Relaxed point defects in Mo3Zn2O8 (P63mc)

Each is one defect in a periodic cell, named by the atoms that it adds and removes. Nearby atoms may have rearranged, and its site needn't be the most stable one. Unless it was free, the lattice is the bulk crystal's, which may come from another functional.

One Mo vacancy (Mo17O48Zn12, charge -2), loosely relaxed in r2SCAN:
77
Lattice="0 0 9.9282 8.6425 4.9897 0 0 9.9795 0" pbc="T T T"
Zn 2.823 1.698 0.218
Zn 0.021 6.647 0.189
Zn 5.78 6.639 0.19
O 2.893 3.335 1.329
O 1.431 5.816 1.318
O 4.311 5.815 1.291
O 7.203 5.834 1.319
O 5.582 8.295 1.327
O 1.439 10.795 1.326
O 7.135 10.974 1.33
O 8.64 13.318 1.293
O 0.135 3.25 1.445
O 5.749 3.334 1.425
O 2.869 8.326 1.425
O 4.28 10.836 1.377
Mo 4.577 9.19 2.395
Mo 5.853 11.403 2.397
Mo 1.568 4.276 2.531
Mo 4.132 4.28 2.469
Mo 7.394 4.273 2.496
Mo 2.881 6.43 2.493
Mo 8.607 6.482 2.529
Mo 1.243 9.25 2.47
O 1.421 2.504 3.596
O 5.766 4.879 3.626
O 1.538 7.535 3.629
O 4.237 7.537 3.638
O 2.899 9.816 3.589
O 4.471 12.542 3.591
O 7.115 12.521 3.641
O 0.199 4.862 3.733
O 7.411 7.374 3.733
O 5.697 10.017 3.722
O 2.913 4.999 3.911
O 0.011 9.949 3.911
Zn 5.8 6.677 4.433
Zn 2.94 11.608 4.386
Zn 8.641 11.597 4.434
Zn 8.567 8.358 5.021
Zn 2.883 8.318 5.077
Zn 5.76 13.302 5.078
O 1.417 4.147 6.292
O 4.318 4.158 6.281
O 7.192 4.168 6.281
O 2.867 6.655 6.282
O 8.641 6.677 6.294
O 1.441 9.151 6.282
O 4.318 9.152 6.283
O 7.183 9.159 6.3
O 5.756 11.643 6.286
O 5.749 6.663 6.408
O 2.885 11.64 6.371
O 8.628 11.649 6.409
Mo 1.253 0.739 7.438
Mo 2.867 3.536 7.432
Mo 1.61 5.707 7.439
Mo 4.128 5.718 7.443
Mo 7.385 5.731 7.439
Mo 4.493 10.711 7.447
Mo 8.636 13.528 7.439
Mo 5.75 8.531 7.456
Mo 7.012 10.714 7.46
O 1.534 2.442 8.573
O 4.213 2.437 8.583
O 5.755 5.108 8.58
O 1.334 7.431 8.58
O 4.406 7.427 8.583
O 7.093 7.437 8.603
O 2.878 10.101 8.582
O 8.631 10.097 8.603
O 7.295 12.43 8.584
O 2.87 4.984 8.851
O 8.64 5.001 8.853
O 5.746 9.988 8.872
Zn 5.751 3.333 9.425
Zn 2.87 8.323 9.425
Zn 8.631 8.323 9.51

One Mo vacancy (Mo17O48Zn12, charge -1, atomic moments summing to 0.9 μB), loosely relaxed in r2SCAN:
77
Lattice="0 0 9.9282 8.6425 4.9897 0 0 9.9795 0" pbc="T T T"
Zn 2.813 1.686 0.22
Zn 0.023 6.639 0.171
Zn 5.764 6.645 0.165
O 2.888 3.329 1.331
O 1.429 5.813 1.323
O 4.316 5.806 1.29
O 7.189 5.854 1.323
O 5.585 8.292 1.332
O 7.14 10.975 1.329
O 8.636 13.306 1.308
O 0.136 3.21 1.434
O 5.765 3.344 1.423
O 2.868 8.313 1.422
O 1.449 10.758 1.411
O 4.28 10.84 1.38
Mo 4.587 9.2 2.395
Mo 5.858 11.403 2.389
Mo 1.575 4.281 2.534
Mo 4.133 4.265 2.464
Mo 7.389 4.282 2.477
Mo 2.891 6.417 2.483
Mo 1.278 9.204 2.469
Mo 8.537 6.575 2.556
O 1.411 2.502 3.58
O 5.784 4.886 3.603
O 1.531 7.532 3.608
O 4.226 7.536 3.631
O 2.906 9.805 3.591
O 4.475 12.545 3.595
O 7.131 12.547 3.623
O 0.187 4.838 3.74
O 5.712 10.018 3.717
O 7.383 7.352 3.751
O 2.916 4.992 3.908
O 0.092 9.986 3.872
Zn 2.937 11.605 4.388
Zn 8.632 11.582 4.434
Zn 5.735 6.65 4.458
Zn 2.892 8.322 5.095
Zn 8.581 8.382 5.079
Zn 5.757 13.292 5.088
O 1.423 4.147 6.302
O 4.319 4.161 6.28
O 7.196 4.175 6.265
O 2.866 6.655 6.28
O 8.642 6.682 6.287
O 1.442 9.154 6.279
O 4.315 9.156 6.287
O 7.177 9.161 6.301
O 5.755 11.643 6.283
O 5.748 6.667 6.407
O 2.884 11.642 6.369
O 8.628 11.649 6.403
Mo 1.254 0.741 7.435
Mo 2.876 3.536 7.438
Mo 1.612 5.713 7.44
Mo 4.129 5.719 7.443
Mo 7.383 5.731 7.435
Mo 8.634 13.529 7.432
Mo 5.747 8.538 7.459
Mo 4.492 10.716 7.451
Mo 7.009 10.719 7.461
O 1.541 2.435 8.59
O 4.214 2.439 8.585
O 5.758 5.11 8.578
O 1.328 7.433 8.582
O 4.405 7.43 8.583
O 7.091 7.437 8.601
O 2.872 10.108 8.595
O 8.63 10.097 8.604
O 7.295 12.434 8.577
O 8.639 5.001 8.848
O 2.873 4.989 8.852
O 5.745 9.993 8.875
Zn 5.752 3.333 9.416
Zn 2.87 8.322 9.412
Zn 8.631 8.321 9.477

One interstitial O atom (Mo18O49Zn12, charge -2), loosely relaxed in r2SCAN:
79
Lattice="0 0 9.9282 8.6425 4.9897 0 0 9.9795 0" pbc="T T T"
Zn 5.731 6.699 0.203
Zn 8.586 11.643 0.204
Zn 3.059 11.539 0.394
O 4.731 10.577 0.822
O 1.375 0.832 1.312
O 2.846 3.377 1.317
O 1.41 5.811 1.279
O 7.191 5.848 1.281
O 4.267 5.85 1.293
O 8.586 13.333 1.296
O 5.688 3.376 1.415
O 5.733 8.303 1.37
O 8.6 8.336 1.434
O 2.799 8.352 1.413
O 7.2 10.835 1.369
Mo 1.578 4.29 2.483
Mo 4.097 4.315 2.503
Mo 7.322 4.292 2.48
Mo 2.823 6.477 2.479
Mo 8.595 6.461 2.481
Mo 1.191 9.261 2.501
Mo 4.391 9.348 2.451
Mo 6.94 9.296 2.504
O 3.626 11.208 2.549
Mo 5.621 11.477 2.45
O 1.321 2.559 3.627
O 5.774 5.02 3.551
O 1.42 7.453 3.551
O 4.167 7.546 3.6
O 7.07 12.573 3.602
O 7.287 7.57 3.652
O 8.609 9.858 3.652
O 4.517 2.861 3.809
O 2.657 9.622 3.809
O 2.823 5.045 3.903
O 8.563 5.007 3.904
O 5.618 10.06 3.899
Zn 5.72 6.736 4.441
Zn 2.933 11.61 4.376
Zn 8.548 11.632 4.442
Zn 0.035 3.302 5.095
Zn 5.82 3.378 5.158
Zn 2.858 8.234 5.157
O 7.224 9.132 6.232
O 0.012 1.644 6.284
O 1.459 4.152 6.282
O 4.338 4.17 6.317
O 2.888 6.632 6.298
O 1.436 9.122 6.321
O 4.33 9.123 6.274
O 5.784 11.64 6.276
O 7.22 14.136 6.297
O 5.762 6.628 6.394
O 0.019 6.66 6.395
O 2.896 11.629 6.37
Mo 5.786 8.515 7.402
Mo 4.524 10.69 7.431
Mo 7.04 10.685 7.407
Mo 2.885 3.516 7.459
Mo 1.627 5.697 7.458
Mo 4.145 5.703 7.473
Mo 7.399 5.716 7.458
Mo 0.009 8.523 7.471
Mo 1.277 10.709 7.464
O 1.543 2.433 8.566
O 0.007 5.084 8.563
O 5.77 5.102 8.595
O 1.342 7.414 8.597
O 4.434 7.433 8.583
O 7.119 7.425 8.565
O 2.896 10.088 8.566
O 4.232 12.402 8.563
O 7.299 12.397 8.585
O 5.834 9.931 8.791
O 0.009 0.005 8.878
O 2.878 4.971 8.878
Zn 0.018 3.313 9.44
Zn 2.888 8.322 9.42
Zn 5.756 13.29 9.423

One interstitial O atom (Mo18O49Zn12, charge -1, atomic moments summing to 0.9 μB), loosely relaxed in r2SCAN:
79
Lattice="0 0 9.9282 8.6425 4.9897 0 0 9.9795 0" pbc="T T T"
Zn 5.731 6.685 0.19
Zn 8.595 11.649 0.191
Zn 3.033 11.554 0.284
O 4.678 10.605 0.862
O 1.425 0.836 1.338
O 2.865 3.332 1.342
O 1.407 5.793 1.271
O 4.27 5.848 1.29
O 7.207 5.858 1.271
O 8.59 13.33 1.295
O 5.7 3.363 1.417
O 2.817 8.347 1.416
O 5.734 8.319 1.367
O 8.588 8.343 1.433
O 7.183 10.824 1.371
Mo 1.583 4.278 2.477
Mo 4.1 4.317 2.498
Mo 7.328 4.307 2.47
Mo 2.813 6.464 2.468
Mo 8.609 6.462 2.475
Mo 1.192 9.257 2.497
Mo 4.358 9.312 2.475
Mo 6.943 9.291 2.477
Mo 5.631 11.529 2.475
O 3.735 11.147 2.695
O 5.784 5.025 3.541
O 1.423 7.442 3.543
O 1.32 2.56 3.634
O 4.181 7.553 3.576
O 7.285 7.583 3.62
O 8.596 9.853 3.621
O 7.071 12.559 3.581
O 4.524 2.883 3.81
O 2.645 9.604 3.811
O 2.823 5.042 3.895
O 8.567 5.009 3.896
O 5.657 10.041 3.891
Zn 5.734 6.73 4.443
Zn 2.896 11.629 4.422
Zn 8.561 11.622 4.443
Zn 0.027 3.306 5.103
Zn 5.814 3.393 5.173
Zn 2.842 8.23 5.173
O 7.22 9.135 6.235
O 0.008 1.65 6.286
O 1.452 4.152 6.284
O 4.331 4.171 6.319
O 2.883 6.629 6.295
O 1.43 9.128 6.32
O 4.326 9.124 6.266
O 5.781 11.644 6.27
O 7.219 14.141 6.294
O 5.76 6.636 6.39
O 0.009 6.659 6.39
O 2.893 11.631 6.378
Mo 5.78 8.521 7.406
Mo 4.526 10.688 7.426
Mo 7.032 10.687 7.411
Mo 2.88 3.517 7.455
Mo 1.616 5.703 7.456
Mo 4.146 5.711 7.47
Mo 7.391 5.721 7.457
Mo 0.004 8.521 7.468
Mo 1.272 10.711 7.461
O 1.549 2.43 8.585
O 0 5.091 8.572
O 5.767 5.104 8.597
O 1.339 7.417 8.599
O 4.433 7.435 8.585
O 7.11 7.428 8.573
O 2.895 10.087 8.564
O 4.231 12.403 8.565
O 7.299 12.397 8.588
O 5.822 9.939 8.801
O 0.005 0.006 8.874
O 2.874 4.975 8.871
Zn 0.014 3.315 9.428
Zn 2.888 8.321 9.41
Zn 5.758 13.293 9.41

One interstitial Zn atom (Mo18O48Zn13, charge +2), loosely relaxed in r2SCAN:
79
Lattice="0 0 9.9282 8.6425 4.9897 0 0 9.9795 0" pbc="T T T"
Zn 5.765 11.311 0.059
Zn 2.782 1.678 0.164
Zn 0.102 6.668 0.165
Zn 5.763 6.725 0.175
O 2.882 3.312 1.324
O 1.452 5.804 1.318
O 4.334 5.809 1.313
O 7.19 5.808 1.315
O 5.762 8.358 1.336
O 1.429 10.794 1.314
O 8.64 13.29 1.324
O 2.895 8.315 1.433
O 8.627 8.315 1.433
O 4.339 10.824 1.358
O 7.185 10.824 1.358
O 5.761 13.263 1.421
Mo 1.623 4.249 2.48
Mo 4.135 4.255 2.477
Mo 2.891 6.432 2.473
Mo 8.633 6.432 2.473
Mo 1.253 9.243 2.477
Mo 4.489 9.236 2.535
Mo 7.032 9.236 2.533
Mo 7.386 14.234 2.481
Mo 5.761 11.439 2.677
O 1.324 2.547 3.616
O 5.76 4.83 3.63
O 0.005 4.878 3.615
O 1.556 7.538 3.616
O 4.228 7.531 3.609
O 7.294 7.53 3.61
O 2.873 9.867 3.615
O 4.399 12.513 3.669
O 7.123 12.511 3.668
O 2.885 4.984 3.888
O 8.637 14.964 3.889
O 5.762 9.907 3.979
Zn 5.761 6.625 4.42
Zn 2.834 1.653 4.47
Zn 0.045 6.645 4.47
Zn 0.038 3.309 5.11
Zn 2.837 8.3 5.11
Zn 5.758 3.365 5.165
O 4.307 9.133 6.206
O 7.212 9.133 6.208
O 0.032 1.655 6.263
O 1.459 4.143 6.292
O 4.326 4.164 6.317
O 7.192 4.162 6.315
O 2.847 6.645 6.262
O 1.418 9.132 6.296
O 5.761 11.638 6.256
O 5.761 6.655 6.351
O 2.894 11.641 6.405
O 8.627 11.641 6.405
Mo 1.613 5.712 7.445
Mo 4.118 5.754 7.419
Mo 7.405 5.75 7.416
Mo 5.759 8.488 7.364
Mo 4.49 10.667 7.37
Mo 7.032 10.667 7.374
Mo 2.883 3.547 7.462
Mo 1.266 10.702 7.452
Mo 8.635 13.526 7.463
O 4.414 7.467 8.533
O 7.105 7.465 8.534
O 1.551 2.448 8.588
O 5.761 5.263 8.569
O 1.325 7.436 8.59
O 2.907 10.107 8.576
O 8.614 10.106 8.574
O 4.302 12.376 8.659
O 7.217 12.377 8.66
O 5.76 9.878 8.791
O 2.883 5.016 8.858
O 8.635 5.015 8.86
Zn 5.759 3.629 9.399
Zn 2.882 8.323 9.418
Zn 8.64 8.323 9.417

One interstitial Zn atom (Mo18O48Zn13, charge +1, atomic moments summing to 0.9 μB), loosely relaxed in r2SCAN:
79
Lattice="0 0 9.9282 8.6425 4.9897 0 0 9.9795 0" pbc="T T T"
Zn 5.76 11.268 0.066
Zn 2.803 1.683 0.188
Zn 0.078 6.674 0.188
Zn 5.762 6.727 0.185
O 1.421 0.823 1.308
O 2.875 3.329 1.326
O 1.456 5.813 1.312
O 4.332 5.809 1.311
O 7.189 5.808 1.314
O 0.001 8.319 1.328
O 5.76 8.384 1.268
O 4.324 10.831 1.315
O 7.199 10.833 1.313
O 2.889 8.317 1.434
O 8.633 8.316 1.433
O 5.761 13.279 1.438
Mo 1.617 4.267 2.486
Mo 4.129 4.259 2.496
Mo 2.892 6.437 2.475
Mo 8.63 6.437 2.475
Mo 4.517 9.239 2.529
Mo 7.005 9.242 2.527
Mo 1.259 9.259 2.484
Mo 7.391 14.238 2.499
Mo 5.762 11.435 2.688
O 1.33 2.549 3.611
O 0.012 4.874 3.633
O 5.76 4.863 3.622
O 1.55 7.54 3.614
O 4.221 7.525 3.616
O 7.303 7.526 3.62
O 2.865 9.867 3.628
O 4.385 2.587 3.701
O 7.134 12.565 3.705
O 0.002 0.009 3.9
O 2.876 4.997 3.899
O 5.761 9.909 3.99
Zn 5.761 6.643 4.416
Zn 2.847 1.657 4.458
Zn 0.032 6.647 4.457
Zn 0.036 3.309 5.096
Zn 5.76 3.356 5.146
Zn 2.839 8.299 5.097
O 4.309 9.124 6.199
O 7.212 9.124 6.203
O 0.033 1.649 6.266
O 1.46 4.133 6.295
O 4.33 4.155 6.318
O 7.191 4.155 6.316
O 2.848 6.639 6.265
O 1.419 9.124 6.299
O 5.761 11.63 6.257
O 5.761 6.639 6.352
O 2.89 11.636 6.405
O 8.632 11.636 6.404
Mo 1.614 5.705 7.448
Mo 4.117 5.741 7.422
Mo 7.406 5.74 7.419
Mo 5.759 8.478 7.352
Mo 4.489 10.66 7.364
Mo 7.034 10.66 7.368
Mo 2.886 3.538 7.464
Mo 1.267 10.695 7.454
Mo 8.634 13.517 7.465
O 4.409 7.458 8.522
O 7.11 7.457 8.524
O 1.555 2.438 8.595
O 5.761 5.245 8.572
O 1.324 7.426 8.596
O 2.907 10.095 8.565
O 8.615 10.095 8.564
O 4.303 12.373 8.648
O 7.218 12.375 8.646
O 5.761 9.859 8.77
O 2.883 5.007 8.861
O 8.636 5.006 8.862
Zn 5.761 3.615 9.426
Zn 2.886 8.319 9.428
Zn 8.636 8.319 9.427

One interstitial Mo atom (Mo19O48Zn12, charge +4, atomic moments summing to 1.9 μB), loosely relaxed in r2SCAN:
79
Lattice="0 0 9.9282 8.6425 4.9897 0 0 9.9795 0" pbc="T T T"
Mo 5.757 11.392 0.068
Zn 2.67 1.685 0.184
Zn 0.208 6.674 0.184
Zn 5.762 6.716 0.208
O 2.873 3.287 1.327
O 1.471 5.767 1.336
O 4.331 5.77 1.316
O 7.19 5.769 1.317
O 0.005 8.276 1.329
O 5.761 8.323 1.326
O 1.406 10.757 1.333
O 4.291 10.751 1.275
O 7.227 10.753 1.273
O 5.763 13.176 1.327
O 2.894 8.278 1.441
O 8.629 8.279 1.44
Mo 1.627 4.208 2.493
Mo 4.135 4.216 2.481
Mo 2.897 6.399 2.482
Mo 8.624 6.4 2.482
Mo 1.252 9.2 2.49
Mo 4.477 9.186 2.533
Mo 7.042 9.189 2.53
Mo 7.385 14.196 2.484
Mo 5.761 11.415 2.65
O 1.309 2.522 3.628
O 5.76 4.796 3.62
O 1.57 7.512 3.628
O 4.241 7.517 3.609
O 7.279 7.518 3.609
O 2.887 9.855 3.601
O 8.632 9.856 3.595
O 4.409 12.472 3.657
O 7.111 12.47 3.657
O 2.902 4.943 3.895
O 8.621 14.924 3.895
O 5.761 9.871 3.951
Zn 5.76 6.584 4.411
Zn 2.835 1.64 4.468
Zn 0.044 6.63 4.468
Zn 0.017 3.336 5.108
Zn 2.858 8.328 5.108
Zn 5.76 3.344 5.159
O 0.049 1.681 6.236
O 2.833 6.673 6.235
O 4.319 9.187 6.249
O 1.453 4.167 6.281
O 4.339 4.181 6.325
O 7.183 4.179 6.325
O 5.76 6.726 6.339
O 1.425 9.157 6.284
O 7.203 9.185 6.251
O 5.762 11.668 6.319
O 2.933 11.66 6.413
O 8.588 11.66 6.413
Mo 1.278 0.756 7.437
Mo 2.868 3.586 7.445
Mo 1.606 5.745 7.432
Mo 4.101 5.792 7.386
Mo 7.423 5.793 7.381
Mo 5.76 8.484 7.412
Mo 0.012 8.574 7.446
Mo 4.48 10.702 7.42
Mo 7.043 10.701 7.423
O 5.761 5.393 8.541
O 4.39 7.507 8.499
O 7.129 7.506 8.502
O 1.562 2.481 8.579
O 1.317 7.468 8.58
O 2.911 10.141 8.59
O 8.611 10.143 8.587
O 4.339 12.397 8.737
O 7.182 12.397 8.736
O 2.881 5.057 8.835
O 8.64 5.057 8.835
O 5.76 9.802 8.88
Zn 0.008 3.358 9.431
Zn 5.766 3.821 9.384
Zn 2.872 8.346 9.431

One interstitial Mo atom (Mo19O48Zn12, charge +5, atomic moments summing to 0.9 μB), loosely relaxed in r2SCAN:
79
Lattice="0 0 9.9282 8.6425 4.9897 0 0 9.9795 0" pbc="T T T"
Zn 2.66 1.677 0.198
Zn 0.219 6.664 0.201
Zn 5.762 6.72 0.213
O 4.388 10.755 1.241
O 7.13 10.754 1.237
O 2.877 3.273 1.325
O 1.473 5.756 1.341
O 4.338 5.752 1.312
O 7.185 5.751 1.313
O 0.003 8.263 1.327
O 1.409 10.746 1.342
O 5.763 13.13 1.319
O 2.897 8.274 1.437
O 5.76 8.299 1.363
O 8.627 8.276 1.437
Mo 1.633 4.196 2.493
Mo 4.133 4.2 2.485
Mo 2.905 6.387 2.483
Mo 8.617 6.389 2.483
Mo 1.248 9.188 2.491
Mo 4.466 9.192 2.524
Mo 7.053 9.194 2.521
Mo 7.389 14.18 2.488
Mo 5.761 11.394 2.661
O 1.304 2.518 3.629
O 5.761 4.773 3.629
O 1.574 7.506 3.626
O 4.232 7.519 3.612
O 7.288 7.52 3.614
O 2.891 9.855 3.593
O 8.629 9.86 3.579
O 4.407 12.445 3.646
O 7.114 12.444 3.643
O 2.905 4.932 3.898
O 8.62 14.912 3.897
O 5.761 9.863 3.955
Zn 5.76 6.582 4.378
Zn 2.828 1.637 4.472
Zn 0.051 6.627 4.471
Zn 0.006 3.342 5.106
Zn 2.869 8.334 5.105
Zn 5.758 3.348 5.167
O 0.056 1.69 6.234
O 2.825 6.683 6.234
O 1.431 4.179 6.288
O 4.32 4.186 6.302
O 7.2 4.184 6.301
O 5.76 6.755 6.325
O 1.446 9.166 6.292
O 4.328 9.203 6.301
O 7.191 9.203 6.302
O 2.951 11.666 6.422
O 5.76 11.683 6.354
O 8.568 11.665 6.422
Mo 1.278 0.768 7.434
Mo 2.86 3.597 7.438
Mo 1.605 5.758 7.429
Mo 4.096 5.786 7.369
Mo 7.427 5.787 7.366
Mo 5.759 8.454 7.414
Mo 0.018 8.585 7.438
Mo 4.464 10.744 7.47
Mo 7.054 10.744 7.472
O 5.76 5.389 8.507
O 4.391 7.499 8.491
O 7.129 7.498 8.493
O 1.568 2.483 8.583
O 1.308 7.47 8.585
O 2.919 10.153 8.612
O 8.601 10.156 8.604
O 4.341 12.453 8.717
O 7.178 12.453 8.717
O 2.884 5.066 8.824
O 8.635 5.066 8.825
O 5.76 9.703 8.895
Zn 0.014 3.351 9.431
Zn 2.863 8.337 9.431
Zn 5.773 3.93 9.521
Mo 5.756 11.39 9.804

One interstitial Mo atom (Mo19O48Zn12, charge +3, atomic moments summing to 1 μB), loosely relaxed in r2SCAN:
79
Lattice="0 0 9.9282 8.6425 4.9897 0 0 9.9795 0" pbc="T T T"
Zn 2.669 1.697 0.183
Zn 0.21 6.687 0.183
Zn 5.762 6.695 0.202
Mo 5.758 11.36 0.197
O 5.76 8.347 1.248
O 2.864 3.306 1.332
O 1.483 5.779 1.327
O 4.33 5.779 1.319
O 7.191 5.778 1.321
O 0.013 8.296 1.334
O 1.392 10.768 1.322
O 4.201 10.771 1.275
O 7.319 10.774 1.275
O 5.761 13.204 1.336
O 2.888 8.279 1.438
O 8.634 8.28 1.438
Mo 1.615 4.23 2.5
Mo 4.125 4.23 2.489
Mo 2.895 6.411 2.487
Mo 8.626 6.415 2.485
Mo 1.265 9.219 2.495
Mo 4.516 9.182 2.511
Mo 7.005 9.186 2.507
Mo 7.391 14.208 2.49
Mo 5.762 11.451 2.645
O 1.314 2.524 3.623
O 5.76 4.814 3.618
O 1.566 7.514 3.626
O 4.25 7.524 3.604
O 7.273 7.525 3.605
O 2.885 9.849 3.613
O 8.636 9.847 3.615
O 4.397 12.502 3.67
O 7.122 12.5 3.674
O 2.895 4.96 3.905
O 5.761 9.91 3.937
O 8.627 14.941 3.9
Zn 5.762 6.593 4.42
Zn 0.041 6.622 4.462
Zn 2.837 11.613 4.461
Zn 0.01 3.341 5.099
Zn 2.864 8.331 5.101
Zn 5.761 3.337 5.15
O 0.042 1.676 6.236
O 2.839 6.667 6.236
O 4.323 9.174 6.236
O 7.199 9.174 6.24
O 1.461 4.155 6.279
O 4.346 4.172 6.332
O 7.176 4.17 6.332
O 5.76 6.709 6.348
O 1.417 9.146 6.279
O 5.762 11.658 6.315
O 2.921 11.654 6.411
O 8.6 11.654 6.412
Mo 1.273 0.743 7.437
Mo 2.873 3.576 7.449
Mo 1.61 5.731 7.432
Mo 4.102 5.786 7.393
Mo 7.422 5.786 7.389
Mo 5.76 8.493 7.415
Mo 0.008 8.565 7.45
Mo 4.483 10.687 7.412
Mo 7.04 10.687 7.417
O 4.393 7.495 8.508
O 7.128 7.494 8.51
O 1.556 2.473 8.575
O 5.761 5.364 8.551
O 1.322 7.461 8.576
O 2.899 10.121 8.573
O 8.622 10.123 8.571
O 4.329 12.365 8.745
O 7.191 12.367 8.744
O 2.88 5.046 8.841
O 8.641 5.046 8.841
O 5.759 9.853 8.879
Zn 5.763 3.748 9.325
Zn 0.003 3.353 9.434
Zn 2.877 8.342 9.434

O in place of one Zn atom (Mo18O49Zn11, charge -2), loosely relaxed in r2SCAN:
78
Lattice="0 0 9.9282 8.6425 4.9897 0 0 9.9795 0" pbc="T T T"
Zn 2.807 1.703 0.14
Zn 8.638 11.56 0.14
Zn 5.772 6.66 0.231
O 1.419 0.842 1.324
O 2.868 3.32 1.339
O 1.427 5.816 1.34
O 4.31 5.817 1.312
O 4.306 10.817 1.304
O 7.198 10.789 1.323
O 8.638 13.292 1.304
O 5.764 3.332 1.432
O 7.157 5.791 1.443
O 2.886 8.318 1.433
O 5.71 8.293 1.446
O 0.009 3.334 1.629
Mo 0.003 1.461 2.51
Mo 1.603 4.254 2.502
Mo 4.132 4.268 2.487
Mo 2.879 6.438 2.488
Mo 1.249 9.247 2.478
Mo 4.478 9.295 2.51
Mo 7.026 9.255 2.51
Mo 5.75 11.431 2.479
Mo 7.405 14.203 2.509
O 4.415 2.555 3.626
O 5.752 4.846 3.649
O 1.537 7.539 3.626
O 4.19 7.551 3.65
O 2.853 9.872 3.634
O 7.094 12.507 3.632
O 1.355 2.549 3.658
O 0.002 4.892 3.658
O 7.3 7.543 3.682
O 2.884 4.993 3.907
O 0.018 9.948 3.911
O 5.742 10.015 3.911
Zn 5.741 6.643 4.412
Zn 0.001 6.661 4.467
Zn 2.887 11.643 4.467
Zn 5.753 3.329 5.139
Zn 2.877 8.309 5.14
Zn 0.007 3.331 5.152
O 0.062 1.605 6.169
O 4.312 9.228 6.224
O 7.182 9.23 6.17
O 7.266 14.09 6.223
O 1.461 4.171 6.265
O 4.331 4.167 6.301
O 5.748 6.646 6.335
O 2.894 6.658 6.301
O 1.486 9.146 6.299
O 5.784 11.684 6.298
O 2.908 1.688 6.386
O 0.035 6.666 6.385
Mo 1.273 0.769 7.433
Mo 4.155 5.725 7.442
Mo 7.409 5.691 7.356
Mo 0.037 8.527 7.447
Mo 5.751 8.559 7.357
Mo 4.524 10.738 7.446
Mo 7.066 10.699 7.433
Mo 2.864 3.536 7.469
Mo 1.613 5.704 7.468
O 7.245 7.508 8.181
O 1.631 2.395 8.526
O 0.008 5.205 8.525
O 5.823 5.157 8.568
O 1.383 7.46 8.597
O 4.496 7.454 8.569
O 2.924 10.089 8.573
O 4.272 12.437 8.596
O 7.318 12.457 8.574
O 8.638 5.028 8.825
O 5.793 9.958 8.823
O 2.891 4.996 8.879
Zn 5.8 3.367 9.413
Zn 2.935 8.331 9.413
O 7.39 7.605 9.586

O in place of one Zn atom (Mo18O49Zn11, charge -1, atomic moments summing to 0.9 μB), loosely relaxed in r2SCAN:
78
Lattice="0 0 9.9282 8.6425 4.9897 0 0 9.9795 0" pbc="T T T"
Zn 2.816 1.695 0.148
Zn 8.641 11.565 0.148
Zn 5.752 6.644 0.251
O 1.416 0.83 1.319
O 2.869 3.313 1.336
O 1.425 5.813 1.339
O 4.302 5.807 1.327
O 4.304 10.801 1.301
O 7.192 10.788 1.32
O 8.629 13.291 1.303
O 5.755 3.323 1.432
O 7.154 5.795 1.41
O 2.879 8.309 1.431
O 5.723 8.28 1.409
O 0.007 3.326 1.595
Mo 0 1.454 2.504
Mo 1.599 4.246 2.491
Mo 4.127 4.254 2.494
Mo 2.868 6.433 2.495
Mo 1.242 9.24 2.474
Mo 7.025 9.248 2.502
Mo 4.477 9.275 2.499
Mo 5.743 11.42 2.475
Mo 7.393 14.205 2.5
O 1.342 2.54 3.649
O 5.749 4.849 3.647
O 1.532 7.536 3.627
O 4.195 7.541 3.645
O 2.86 9.861 3.626
O 8.634 9.869 3.649
O 4.413 12.522 3.625
O 7.089 12.508 3.623
O 7.297 7.537 3.665
O 2.875 4.983 3.904
O 0.007 9.95 3.901
O 5.744 9.993 3.901
Zn 5.747 6.644 4.43
Zn 2.877 11.635 4.459
Zn 8.636 11.642 4.458
Zn 0.002 3.329 5.141
Zn 5.754 3.329 5.124
Zn 2.876 8.313 5.129
O 0.041 1.614 6.188
O 4.312 9.226 6.235
O 7.178 9.214 6.193
O 7.263 14.089 6.232
O 1.463 4.175 6.268
O 4.344 4.177 6.316
O 2.906 6.669 6.315
O 1.488 9.155 6.3
O 5.786 11.686 6.291
O 2.905 1.694 6.388
O 0.035 6.668 6.387
O 5.761 6.657 6.363
Mo 1.278 0.775 7.435
Mo 4.155 5.73 7.442
Mo 7.413 5.666 7.36
Mo 0.049 8.521 7.448
Mo 5.733 8.585 7.364
Mo 7.064 10.711 7.432
Mo 4.523 10.761 7.446
Mo 2.869 3.544 7.466
Mo 1.618 5.71 7.467
O 7.329 7.554 8.228
O 1.612 2.396 8.52
O 0.002 5.202 8.522
O 5.841 5.191 8.605
O 1.382 7.461 8.598
O 4.534 7.458 8.604
O 2.921 10.096 8.567
O 4.266 12.441 8.599
O 7.319 12.462 8.566
O 8.639 5.029 8.825
O 5.784 9.971 8.824
O 2.889 4.999 8.877
Zn 5.8 3.37 9.422
Zn 2.936 8.339 9.418
O 7.438 7.665 9.576
